Relaxed structures: P21/m ZrS3(001) on P-4m2 InGaAs2(100) [zincblende (110)]

4 cells of ZrS3(001) on 3 of InGaAs2(100), with [010] along [011]; the film is strained by −0.2% and −1.7% in the plane and +0.8% along its normal. The learned potential PET-MAD placed the film on the substrate, for up to three pairs of terminations. DFT then relaxed up to 6 Å on each side of the interface, with the rest of the substrate held and the rest of the film rigid, and the same atoms of each slab alone.

The interface (36 As, 18 Ga, 18 In, 72 S and 24 Zr atoms), relaxed in r2SCAN+rVV10:
168
Lattice="4.1287 5.929 0 -8.2574 5.929 0 0 0 64" pbc="T T F"
As -0.004 1.472 6.843
As -4.133 7.401 6.843
As -0.004 7.401 6.843
Ga -2.068 2.571 7.612
Ga -6.197 8.5 7.612
Ga -2.068 8.5 7.612
In 0.001 0.029 9.078
In -4.128 5.958 9.078
In 0.001 5.958 9.078
As -2.065 4.346 9.272
As 2.063 4.346 9.272
As -2.065 10.274 9.272
As 0.002 1.565 11.248
As -4.127 7.494 11.248
As 0.002 7.494 11.248
Ga -2.063 2.944 11.314
Ga -6.191 8.873 11.314
Ga -2.063 8.873 11.314
In 0 0 13.35
As -2.064 4.327 13.35
As 2.064 4.327 13.35
In -4.129 5.929 13.35
In 0 5.929 13.35
As -2.064 10.256 13.35
As 0 1.602 15.414
Ga -2.064 2.965 15.414
Ga 2.064 2.965 15.414
As -4.129 7.531 15.414
As 0 7.531 15.414
Ga -2.064 8.893 15.414
In 0 0 17.478
As -2.064 4.327 17.478
As 2.064 4.327 17.478
In -4.129 5.929 17.478
In 0 5.929 17.478
As -2.064 10.256 17.478
As 0 1.602 19.543
Ga -2.064 2.965 19.543
Ga 2.064 2.965 19.543
As -4.129 7.531 19.543
As 0 7.531 19.543
Ga -2.064 8.893 19.543
In 0 0 21.607
As -2.064 4.327 21.607
As 2.064 4.327 21.607
In -4.129 5.929 21.607
In 0 5.929 21.607
As -2.064 10.256 21.607
As 0 1.602 23.671
Ga -2.064 2.965 23.671
Ga 2.064 2.965 23.671
As -4.129 7.531 23.671
As 0 7.531 23.671
Ga -2.064 8.893 23.671
In 0 0.002 25.735
As -2.067 4.326 25.724
As 2.062 4.314 25.741
In -4.132 5.942 25.743
In 0.003 5.936 25.741
As -2.063 10.246 25.733
As -0.002 1.623 27.818
Ga -2.059 3.006 27.815
As 0.006 7.549 27.83
As -4.128 7.559 27.831
Ga -2.058 8.932 27.836
Ga 2.06 3.008 27.855
In -4.119 5.558 29.476
In 0.014 5.569 29.506
In -4.139 11.479 29.46
As -2.058 4.112 30
As -2.062 10.062 30.009
As 2.066 4.104 30.059
S 0.274 6.748 33.042
S -0.213 2.709 33.071
S -4.31 5.653 33.074
S -3.868 9.731 33.115
S 1.986 5.596 33.238
S -6.022 6.821 33.187
S -2.169 8.553 33.215
S -1.907 3.88 33.281
Zr -2.025 1.772 34.738
Zr -6.155 4.719 34.727
Zr 0.043 4.725 34.735
Zr -4.092 7.692 34.728
S 0.041 0.282 35.649
S -4.093 3.243 35.65
S 2.102 3.242 35.647
S -2.023 6.212 35.648
S -0.984 3.241 36.622
S -5.118 6.204 36.608
S 1.066 6.215 36.616
S -3.062 9.176 36.614
Zr 1.071 1.762 37.53
Zr -3.058 4.726 37.53
Zr 3.135 4.726 37.53
Zr -0.993 7.691 37.53
S -0.802 0.879 39.107
S -3.247 2.65 39.106
S -4.931 3.844 39.107
S 1.262 3.844 39.107
S -7.375 5.615 39.106
S -1.182 5.614 39.106
S -2.867 6.808 39.107
S -5.311 8.579 39.106
S -1.093 3.32 42.167
S -2.775 4.516 42.182
S -5.221 6.285 42.167
S 0.972 6.285 42.167
S -6.904 7.48 42.182
S -0.711 7.48 42.182
S -3.157 9.249 42.167
S -4.84 10.444 42.182
Zr -2.963 2.431 43.753
Zr -7.091 5.396 43.753
Zr -0.898 5.396 43.753
Zr -5.027 8.36 43.753
S -0.897 0.951 44.666
S -5.026 3.916 44.666
S 1.167 3.916 44.666
S -2.962 6.88 44.666
S -1.929 3.913 45.632
S -6.058 6.878 45.632
S 0.135 6.878 45.632
S -3.994 9.842 45.632
Zr 0.135 2.433 46.547
Zr -3.993 5.398 46.547
Zr 2.2 5.398 46.547
Zr -1.929 8.363 46.547
S -0.054 0.357 48.123
S -1.738 1.551 48.124
S -4.183 3.322 48.123
S 2.01 3.322 48.123
S -5.867 4.516 48.124
S 0.326 4.516 48.124
S -2.118 6.286 48.123
S -3.802 7.48 48.124
S 0.418 2.223 51.2
S -2.029 3.992 51.184
S -3.711 5.187 51.2
S 2.482 5.187 51.2
S -6.157 6.956 51.184
S 0.036 6.956 51.184
S -1.647 8.152 51.2
S -4.093 9.921 51.184
Zr -3.898 3.103 52.77
Zr -8.027 6.068 52.77
Zr -1.834 6.068 52.77
Zr -5.963 9.032 52.77
S -1.833 1.62 53.693
S -5.962 4.584 53.693
S 0.231 4.584 53.693
S -3.898 7.549 53.693
S -2.868 4.586 54.64
S -6.996 7.55 54.64
S -0.803 7.55 54.64
S -4.932 10.515 54.64
Zr -0.803 3.105 55.568
Zr -4.932 6.07 55.568
Zr 1.261 6.07 55.568
Zr -2.868 9.034 55.568
S -2.684 2.217 57.142
S -6.813 5.182 57.142
S -0.62 5.182 57.142
S -4.749 8.146 57.142
S -0.994 1.034 57.153
S -5.123 3.998 57.153
S 1.07 3.998 57.153
S -3.059 6.963 57.153

The strained slab of P21/m ZrS3(001) alone (72 S and 24 Zr atoms), relaxed in r2SCAN+rVV10:
96
Lattice="4.1287 5.929 0 -8.2574 5.929 0 0 0 38.4" pbc="T T F"
S -0.142 2.657 7.203
S -1.844 3.838 7.209
S -4.271 5.622 7.203
S 1.923 5.622 7.203
S -5.973 6.803 7.209
S 0.22 6.803 7.209
S -2.206 8.586 7.203
S -3.909 9.767 7.209
Zr -2.023 1.764 8.782
Zr -6.152 4.728 8.782
Zr 0.041 4.728 8.782
Zr -4.087 7.693 8.782
S 0.041 0.282 9.7
S -4.087 3.246 9.7
S 2.106 3.246 9.7
S -2.023 6.211 9.7
S -0.991 3.246 10.663
S -5.119 6.21 10.663
S 1.074 6.21 10.663
S -3.055 9.175 10.663
Zr 1.073 1.763 11.58
Zr -3.055 4.728 11.58
Zr 3.137 4.728 11.58
Zr -0.991 7.692 11.58
S -0.8 0.881 13.157
S -3.245 2.651 13.157
S -4.929 3.845 13.157
S 1.264 3.845 13.157
S -7.373 5.616 13.157
S -1.18 5.616 13.157
S -2.865 6.81 13.157
S -5.309 8.58 13.157
S -1.091 3.321 16.218
S -2.773 4.517 16.233
S -5.219 6.286 16.218
S 0.974 6.286 16.218
S -6.902 7.481 16.233
S -0.709 7.481 16.233
S -3.155 9.25 16.218
S -4.838 10.446 16.233
Zr -2.961 2.433 17.803
Zr -7.089 5.397 17.803
Zr -0.896 5.397 17.803
Zr -5.025 8.362 17.803
S -0.895 0.953 18.717
S -5.024 3.917 18.717
S 1.169 3.917 18.717
S -2.96 6.881 18.717
S -1.927 3.915 19.683
S -6.056 6.879 19.683
S 0.137 6.879 19.683
S -3.992 9.844 19.683
Zr 0.137 2.435 20.597
Zr -3.991 5.399 20.597
Zr 2.202 5.399 20.597
Zr -1.927 8.364 20.597
S -0.052 0.359 22.174
S -1.736 1.553 22.174
S -4.181 3.323 22.174
S 2.012 3.323 22.174
S -5.865 4.517 22.174
S 0.328 4.517 22.174
S -2.116 6.288 22.174
S -3.8 7.482 22.174
S -2.027 3.993 25.235
S -6.155 6.958 25.235
S 0.038 6.958 25.235
S -4.091 9.922 25.235
S 0.42 2.224 25.25
S -3.709 5.189 25.25
S 2.484 5.189 25.25
S -1.645 8.153 25.25
Zr -3.896 3.105 26.821
Zr -8.025 6.069 26.821
Zr -1.832 6.069 26.821
Zr -5.961 9.034 26.821
S -1.831 1.621 27.744
S -5.96 4.585 27.744
S 0.233 4.585 27.744
S -3.896 7.55 27.744
S -2.866 4.587 28.691
S -6.994 7.552 28.691
S -0.801 7.552 28.691
S -4.93 10.516 28.691
Zr -0.801 3.107 29.619
Zr -4.93 6.071 29.619
Zr 1.263 6.071 29.619
Zr -2.866 9.036 29.619
S -0.992 1.035 31.204
S -2.682 2.219 31.193
S -5.121 4 31.204
S 1.072 3.999 31.204
S -6.811 5.183 31.193
S -0.618 5.183 31.193
S -3.057 6.964 31.204
S -4.747 8.148 31.193

The interface (36 As, 18 Ga, 18 In, 72 S and 24 Zr atoms), relaxed in r2SCAN+rVV10:
168
Lattice="4.1287 5.929 0 -8.2574 5.929 0 0 0 64" pbc="T T F"
As -2.07 4.101 6.779
As 2.058 4.101 6.779
As -2.07 10.031 6.779
In -4.135 5.509 7.417
In -0.006 5.509 7.417
In -4.135 11.438 7.417
As 0 1.605 9.025
Ga -2.063 2.978 8.979
Ga 2.066 2.978 8.979
As -4.128 7.534 9.025
As 0 7.534 9.025
Ga -2.063 8.907 8.979
As -2.064 4.307 11.095
As 2.065 4.307 11.095
In -4.128 5.923 11.117
In 0.001 5.923 11.117
As -2.064 10.236 11.095
In -4.128 11.852 11.117
As 0 1.602 13.167
Ga -2.064 2.965 13.167
Ga 2.064 2.965 13.167
As -4.129 7.531 13.167
As 0 7.531 13.167
Ga -2.064 8.893 13.167
In 0 0 15.231
As -2.064 4.327 15.231
As 2.064 4.327 15.231
In -4.129 5.929 15.231
In 0 5.929 15.231
As -2.064 10.256 15.231
As 0 1.602 17.295
Ga -2.064 2.965 17.295
Ga 2.064 2.965 17.295
As -4.129 7.531 17.295
As 0 7.531 17.295
Ga -2.064 8.893 17.295
In 0 0 19.36
As -2.064 4.327 19.36
As 2.064 4.327 19.36
In -4.129 5.929 19.36
In 0 5.929 19.36
As -2.064 10.256 19.36
As 0 1.602 21.424
Ga -2.064 2.965 21.424
Ga 2.064 2.965 21.424
As -4.129 7.531 21.424
As 0 7.531 21.424
Ga -2.064 8.893 21.424
In 0 0 23.488
As -2.064 4.327 23.488
As 2.064 4.327 23.488
In -4.129 5.929 23.488
In 0 5.929 23.488
As -2.064 10.256 23.488
Ga -2.064 2.947 25.523
Ga -6.194 8.881 25.524
Ga -2.064 8.876 25.523
As 0.001 1.57 25.593
As -4.132 7.501 25.589
As -0.001 7.495 25.599
As -2.064 4.355 27.563
As 2.071 4.359 27.567
As -2.067 10.277 27.569
In -4.131 5.957 27.742
In 0.006 0.039 27.758
In 0.002 5.96 27.765
Ga -2.066 2.576 29.226
Ga -6.183 8.502 29.223
Ga -2.066 8.491 29.226
As 0.003 1.486 29.982
As -4.13 7.38 29.98
As 0 7.403 29.995
S 2.147 3.394 33.143
S -6.562 5.256 33.145
S -2.407 2.274 33.172
S -4.113 3.45 33.23
S -0.298 5.2 33.227
S -1.997 6.385 33.172
S -0.012 0.488 33.305
S -4.405 8.159 33.302
Zr -2.204 4.329 34.782
Zr -6.337 7.286 34.797
Zr -0.139 7.288 34.781
Zr -4.269 10.254 34.802
S -0.14 2.846 35.707
S -4.271 5.804 35.706
S 1.92 5.804 35.709
S -2.201 8.772 35.708
S -3.234 2.841 36.665
S -7.36 5.803 36.681
S -1.175 5.809 36.666
S -5.308 8.773 36.679
Zr -1.173 1.359 37.588
Zr -5.302 4.324 37.588
Zr 0.891 4.324 37.588
Zr -3.237 7.288 37.588
S 0.702 2.247 39.165
S -0.982 3.441 39.165
S -3.427 5.212 39.165
S 2.766 5.212 39.165
S -5.111 6.406 39.165
S 1.082 6.406 39.165
S -1.362 8.177 39.165
S -3.047 9.37 39.165
S -0.891 1.149 42.241
S -3.337 2.917 42.225
S -5.02 4.113 42.241
S 1.173 4.113 42.241
S -7.466 5.882 42.225
S -1.273 5.882 42.225
S -2.955 7.077 42.241
S -5.401 8.847 42.225
Zr 0.986 2.029 43.812
Zr -3.143 4.993 43.812
Zr 3.05 4.993 43.812
Zr -1.078 7.958 43.812
S -1.077 3.513 44.725
S -5.206 6.478 44.725
S 0.987 6.478 44.725
S -3.142 9.442 44.725
S -0.045 0.546 45.691
S -4.174 3.511 45.691
S 2.019 3.511 45.691
S -2.109 6.475 45.691
Zr -2.109 2.031 46.605
Zr -6.238 4.996 46.605
Zr -0.045 4.995 46.605
Zr -4.173 7.96 46.605
S -0.234 2.919 48.182
S -1.918 4.113 48.182
S -4.362 5.884 48.182
S 1.83 5.884 48.182
S -6.047 7.078 48.182
S 0.146 7.078 48.182
S -2.298 8.848 48.182
S -3.982 10.042 48.182
S -0.144 0.625 51.243
S -4.273 3.589 51.243
S 1.92 3.589 51.243
S -2.208 6.554 51.243
S -1.827 1.82 51.258
S -5.955 4.785 51.258
S 0.237 4.785 51.258
S -3.891 7.749 51.258
Zr 0.05 2.701 52.828
Zr -4.079 5.665 52.828
Zr 2.114 5.665 52.828
Zr -2.014 8.63 52.828
S -2.013 4.182 53.752
S -6.142 7.146 53.752
S 0.051 7.146 53.752
S -4.078 10.111 53.752
S -0.983 1.219 54.699
S -5.112 4.183 54.699
S 1.081 4.183 54.699
S -3.048 7.148 54.699
Zr -3.048 2.703 55.627
Zr -7.176 5.667 55.627
Zr -0.983 5.667 55.627
Zr -5.112 8.632 55.627
S 1.264 1.815 57.201
S -1.174 3.596 57.212
S -2.864 4.779 57.201
S 3.329 4.779 57.201
S -5.303 6.56 57.212
S 0.89 6.56 57.212
S -0.8 7.744 57.201
S -3.239 9.525 57.212
